Relaxed structures: F-43m ZnSe(110) on Fm-3m K2O(110)

4 cells of ZnSe(110) on 3 of K2O(110), with [1-10] along [1-1-2]; the film is strained by −2.9% and −2.9% in the plane and +2.3% along its normal. The learned potential PET-MAD placed the film on the substrate, for up to three pairs of terminations. DFT then relaxed up to 6 Å on each side of the interface, with the rest of the substrate held and the rest of the film rigid, and the same atoms of each slab alone.

The interface (54 K, 27 O, 40 Se and 40 Zn atoms), relaxed in r2SCAN+rVV10:
161
Lattice="4.477 6.3315 0 -8.9541 6.3315 0 0 0 53.76" pbc="T T F"
K -6.712 4.839 7.371
K -2.235 4.839 7.371
K 2.242 4.839 7.371
K -6.715 7.825 7.373
K -2.237 7.825 7.373
K 2.24 7.825 7.373
O -4.48 6.33 7.65
O -0.002 6.33 7.65
O 4.475 6.33 7.65
O -2.243 3.165 9.564
O 2.234 3.165 9.564
O -2.243 9.497 9.564
K -0.002 1.598 9.697
K -4.476 4.733 9.701
K 0.001 4.733 9.701
K -4.479 7.929 9.697
K -0.002 7.929 9.697
K -4.476 11.064 9.701
O 0 0 11.913
K -2.239 1.583 11.913
K -6.716 4.749 11.913
K -2.239 4.749 11.913
K 2.239 4.749 11.913
O -4.477 6.332 11.913
O 0 6.332 11.913
K -6.716 7.914 11.913
K -2.239 7.914 11.913
K 0 1.583 14.151
O -2.239 3.166 14.151
O 2.239 3.166 14.151
K -4.477 4.749 14.151
K 0 4.749 14.151
K -4.477 7.914 14.151
K 0 7.914 14.151
O -2.239 9.497 14.151
K -4.477 11.08 14.151
O 0 0 16.39
K -2.239 1.583 16.39
K -6.716 4.749 16.39
K -2.239 4.749 16.39
K 2.239 4.749 16.39
O -4.477 6.332 16.39
O 0 6.332 16.39
K -6.716 7.914 16.39
K -2.239 7.914 16.39
K 0 1.583 18.628
O -2.239 3.166 18.628
O 2.239 3.166 18.628
K -4.477 4.749 18.628
K 0 4.749 18.628
K -4.477 7.914 18.628
K 0 7.914 18.628
O -2.239 9.497 18.628
K -4.477 11.08 18.628
O -0.015 6.327 20.657
K -2.215 7.863 20.729
K -2.335 4.727 20.847
K 2.295 7.865 20.842
K 2.384 4.721 20.904
O -4.467 6.383 20.922
K -6.828 7.885 20.968
K -2.288 11.107 21.048
O -4.489 12.632 20.963
K 0.016 4.557 22.639
K -0.035 7.993 22.738
K -4.351 8.085 22.912
O -2.313 3.124 23.01
K -4.433 4.795 23.294
O -6.662 9.319 23.256
O -2.249 9.699 23.378
K -0.208 1.53 23.46
K -4.597 11.094 23.641
O -0.235 6.206 24.418
K -1.884 4.518 25.205
K -2.116 7.72 25.162
K -6.064 7.857 25.425
K 1.517 4.666 25.468
K 1.44 7.803 25.452
O 3.517 6.373 25.576
O -4.136 6.118 25.779
K -6.228 4.454 26.098
Zn 3.779 6.08 27.376
Zn -3.524 5.986 27.553
Se -5.109 9.904 27.706
Se -0.961 6.513 27.813
Se -3.17 3.522 27.89
Se -7.414 6.73 27.959
Zn 1.845 2.647 28.555
Zn -0.596 8.675 28.587
Se 2.551 6.644 29.684
Se -4.177 6.716 29.85
Zn -2.046 2.705 29.878
Zn 0.224 5.989 29.872
Zn -4.294 9.121 29.886
Se 0.232 3.574 29.985
Zn -6.449 5.991 30.031
Se -2.017 9.899 30.026
Se -3.063 3.544 31.942
Zn -3.128 5.964 31.922
Zn 3.489 5.984 31.854
Se -5.343 9.894 31.946
Zn 1.344 2.778 32.004
Se -7.627 6.709 32.001
Se -0.831 6.708 31.954
Zn -0.864 9.108 32.022
Zn -2.021 2.787 34
Se 0.259 3.549 33.999
Zn -6.498 5.953 34
Zn 0.217 5.952 34
Se -4.218 6.714 33.999
Se 2.497 6.714 33.999
Zn -4.26 9.118 34
Se -1.98 9.88 33.999
Zn 1.337 2.787 36.04
Se -3.099 3.549 36.04
Zn -3.14 5.952 36.04
Zn 3.575 5.952 36.04
Se -7.576 6.715 36.04
Se -0.86 6.715 36.04
Zn -0.902 9.118 36.04
Se -5.337 9.88 36.04
Zn -2.021 2.787 38.081
Se 0.259 3.549 38.081
Zn -6.498 5.953 38.081
Zn 0.217 5.952 38.081
Se -4.218 6.714 38.081
Se 2.497 6.714 38.081
Zn -4.26 9.118 38.081
Se -1.98 9.88 38.081
Zn 1.337 2.787 40.122
Se -3.099 3.549 40.122
Zn -3.14 5.952 40.122
Zn 3.575 5.952 40.122
Se -7.576 6.715 40.122
Se -0.86 6.715 40.122
Zn -0.902 9.118 40.122
Se -5.337 9.88 40.122
Zn -2.006 2.78 42.129
Zn -6.483 5.945 42.129
Zn 0.233 5.945 42.129
Zn -4.245 9.111 42.129
Se 0.28 3.537 42.185
Se -4.197 6.702 42.185
Se 2.518 6.702 42.185
Se -1.959 9.868 42.185
Se -3.1 3.552 44.159
Se -7.578 6.718 44.159
Se -0.862 6.718 44.159
Se -5.339 9.883 44.159
Zn 1.321 2.8 44.297
Zn -3.156 5.966 44.297
Zn 3.56 5.966 44.297
Zn -0.917 9.132 44.297
Zn -1.678 2.544 45.766
Zn -6.155 5.71 45.766
Zn 0.56 5.71 45.766
Zn -3.917 8.876 45.766
Se 0.381 3.463 46.432
Se -4.096 6.629 46.432
Se 2.62 6.629 46.432
Se -1.857 9.795 46.432

The strained slab of F-43m ZnSe(110) alone (40 Se and 40 Zn atoms), relaxed in r2SCAN+rVV10:
80
Lattice="4.477 6.3315 0 -8.9541 6.3315 0 0 0 32" pbc="T T F"
Se -2.971 3.461 6.63
Se -7.448 6.627 6.63
Se -0.731 6.627 6.629
Se -5.21 9.792 6.627
Zn 1.685 2.542 7.296
Zn -2.79 5.708 7.295
Zn 3.924 5.707 7.296
Zn -0.553 8.874 7.295
Zn -2.032 2.799 8.766
Zn -6.508 5.965 8.765
Zn 0.209 5.964 8.766
Zn -4.27 9.132 8.764
Se 0.263 3.55 8.904
Se -4.215 6.717 8.902
Se 2.503 6.715 8.904
Se -1.976 9.882 8.903
Zn 1.357 2.779 10.933
Se -3.073 3.536 10.877
Zn -3.12 5.945 10.933
Zn 3.597 5.944 10.934
Se -7.549 6.703 10.877
Se -0.834 6.701 10.877
Zn -0.881 9.11 10.933
Se -5.312 9.867 10.877
Zn -2.018 2.787 12.941
Se 0.262 3.549 12.94
Zn -6.495 5.953 12.941
Zn 0.221 5.953 12.941
Se -4.215 6.715 12.94
Se 2.501 6.715 12.94
Zn -4.256 9.119 12.941
Se -1.976 9.881 12.94
Zn 1.34 2.787 14.982
Se -3.096 3.549 14.981
Zn -3.137 5.953 14.982
Zn 3.579 5.953 14.982
Se -7.573 6.715 14.981
Se -0.857 6.715 14.981
Zn -0.898 9.119 14.982
Se -5.334 9.881 14.981
Zn -2.018 2.787 17.023
Se 0.262 3.549 17.022
Zn -6.495 5.953 17.023
Zn 0.221 5.953 17.023
Se -4.215 6.715 17.022
Se 2.501 6.715 17.022
Zn -4.256 9.119 17.023
Se -1.976 9.881 17.022
Zn 1.34 2.787 19.064
Se -3.096 3.549 19.063
Zn -3.137 5.953 19.064
Zn 3.579 5.953 19.064
Se -7.573 6.715 19.063
Se -0.857 6.715 19.063
Zn -0.898 9.119 19.064
Se -5.334 9.881 19.063
Zn -2.003 2.78 21.07
Se 0.283 3.537 21.127
Zn -6.48 5.946 21.07
Zn 0.236 5.946 21.07
Se -4.194 6.703 21.127
Se 2.522 6.703 21.127
Zn -4.241 9.112 21.07
Se -1.955 9.869 21.127
Se -3.097 3.553 23.1
Se -7.574 6.718 23.1
Se -0.859 6.718 23.1
Se -5.336 9.884 23.1
Zn 1.325 2.801 23.238
Zn -3.152 5.967 23.238
Zn 3.563 5.967 23.238
Zn -0.914 9.133 23.238
Zn -1.675 2.545 24.707
Zn -6.152 5.711 24.707
Zn 0.564 5.71 24.707
Zn -3.913 8.876 24.707
Se 0.385 3.464 25.373
Se -4.092 6.629 25.373
Se 2.623 6.629 25.373
Se -1.854 9.795 25.373
